Relaxed surfaces of AuHf (P4/nmm)

Miller indices refer to the conventional cell with roughly a = 3.5 Å, c = 6.4 Å. A slab's termination, or an adsorbate's site, needn't be the most stable one. Unless it was free, the lattice is the bulk crystal's, which may come from another functional.

A (001) slab with H added as an adsorbate (Au16HHf16), relaxed in r2SCAN with the first 16 atoms held:
33
Lattice="6.9811 0 0 0 6.9811 0 0 0 26.0419" pbc="T T F"
Au 2.618 2.618 6.238
Au 6.108 2.618 6.238
Au 2.618 6.108 6.238
Au 6.108 6.108 6.238
Hf 0.873 0.873 7.633
Hf 4.363 0.873 7.633
Hf 0.873 4.363 7.633
Hf 4.363 4.363 7.633
Hf 2.618 2.618 9.539
Hf 6.108 2.618 9.539
Hf 2.618 6.108 9.539
Hf 6.108 6.108 9.539
Au 0.873 0.873 10.968
Au 4.363 0.873 10.968
Au 0.873 4.363 10.968
Au 4.363 4.363 10.968
Au 2.604 2.618 12.581
Au 6.118 2.618 12.569
Au 2.615 6.108 12.565
Au 6.11 6.108 12.571
Hf 0.864 0.857 14.009
Hf 4.368 0.87 13.985
Hf 0.864 4.379 14.009
Hf 4.368 4.366 13.985
Hf 2.603 2.618 15.876
Hf 6.11 2.618 15.879
Hf 2.655 6.108 15.884
Hf 6.086 6.108 15.951
Au 0.891 0.886 17.281
Au 4.318 0.917 17.314
Au 0.891 4.35 17.281
Au 4.318 4.319 17.314
H 0.189 6.108 17.852

A (001) slab with H added as an adsorbate (Au16HHf16), relaxed in r2SCAN with the first 16 atoms held:
33
Lattice="6.9811 0 0 0 6.9811 0 0 0 26.0419" pbc="T T F"
Au 2.618 2.618 6.238
Au 6.108 2.618 6.238
Au 2.618 6.108 6.238
Au 6.108 6.108 6.238
Hf 0.873 0.873 7.633
Hf 4.363 0.873 7.633
Hf 0.873 4.363 7.633
Hf 4.363 4.363 7.633
Hf 2.618 2.618 9.539
Hf 6.108 2.618 9.539
Hf 2.618 6.108 9.539
Hf 6.108 6.108 9.539
Au 0.873 0.873 10.968
Au 4.363 0.873 10.968
Au 0.873 4.363 10.968
Au 4.363 4.363 10.968
Au 2.616 2.618 12.562
Au 6.111 2.618 12.562
Au 2.614 6.108 12.577
Au 6.112 6.108 12.577
Hf 0.873 0.889 14.002
Hf 4.363 0.891 13.992
Hf 0.873 4.347 14.002
Hf 4.363 4.345 13.992
Hf 2.602 2.618 15.938
Hf 6.124 2.618 15.938
Hf 2.618 6.108 15.859
Hf 6.108 6.108 15.859
Au 0.873 0.764 17.293
Au 4.363 0.853 17.295
Au 4.363 4.383 17.295
Au 0.873 4.472 17.293
H 0.873 2.618 17.737

A (001) slab with H added as an adsorbate (Au16HHf16), relaxed in r2SCAN with the first 16 atoms held:
33
Lattice="6.9811 0 0 0 6.9811 0 0 0 26.0419" pbc="T T F"
Au 2.618 2.618 6.238
Au 6.108 2.618 6.238
Au 2.618 6.108 6.238
Au 6.108 6.108 6.238
Hf 0.873 0.873 7.633
Hf 4.363 0.873 7.633
Hf 0.873 4.363 7.633
Hf 4.363 4.363 7.633
Hf 2.618 2.618 9.539
Hf 6.108 2.618 9.539
Hf 2.618 6.108 9.539
Hf 6.108 6.108 9.539
Au 0.873 0.873 10.968
Au 4.363 0.873 10.968
Au 0.873 4.363 10.968
Au 4.363 4.363 10.968
Au 2.614 2.614 12.574
Au 6.114 2.611 12.566
Au 2.611 6.114 12.566
Au 6.119 6.119 12.582
Hf 0.884 0.884 14.025
Hf 4.351 0.883 13.997
Hf 0.883 4.351 13.997
Hf 4.359 4.359 13.976
Hf 6.083 2.635 15.882
Hf 2.635 6.083 15.882
Hf 6.098 6.098 15.866
Hf 2.642 2.642 15.97
Au 0.849 0.849 17.27
Au 4.446 0.834 17.319
Au 0.834 4.446 17.319
Au 4.41 4.41 17.343
H 2.079 2.079 17.908

A (001) slab with H added as an adsorbate (Au16HHf16), relaxed in r2SCAN with the first 16 atoms held:
33
Lattice="6.9811 0 0 0 6.9811 0 0 0 26.0419" pbc="T T F"
Au 2.618 2.618 6.238
Au 6.108 2.618 6.238
Au 2.618 6.108 6.238
Au 6.108 6.108 6.238
Hf 0.873 0.873 7.633
Hf 4.363 0.873 7.633
Hf 0.873 4.363 7.633
Hf 4.363 4.363 7.633
Hf 2.618 2.618 9.539
Hf 6.108 2.618 9.539
Hf 2.618 6.108 9.539
Hf 6.108 6.108 9.539
Au 0.873 0.873 10.968
Au 4.363 0.873 10.968
Au 0.873 4.363 10.968
Au 4.363 4.363 10.968
Au 2.618 2.618 12.578
Au 6.108 2.618 12.564
Au 2.618 6.108 12.564
Au 6.108 6.108 12.581
Hf 0.878 0.878 13.998
Hf 4.358 0.878 13.998
Hf 0.878 4.358 13.998
Hf 4.358 4.358 13.998
Hf 2.618 2.618 15.949
Hf 6.108 2.618 15.885
Hf 2.618 6.108 15.885
Hf 6.108 6.108 15.906
Au 0.835 0.835 17.327
Au 4.401 0.835 17.327
Au 0.835 4.401 17.327
Au 4.401 4.401 17.327
H 2.618 2.618 17.928
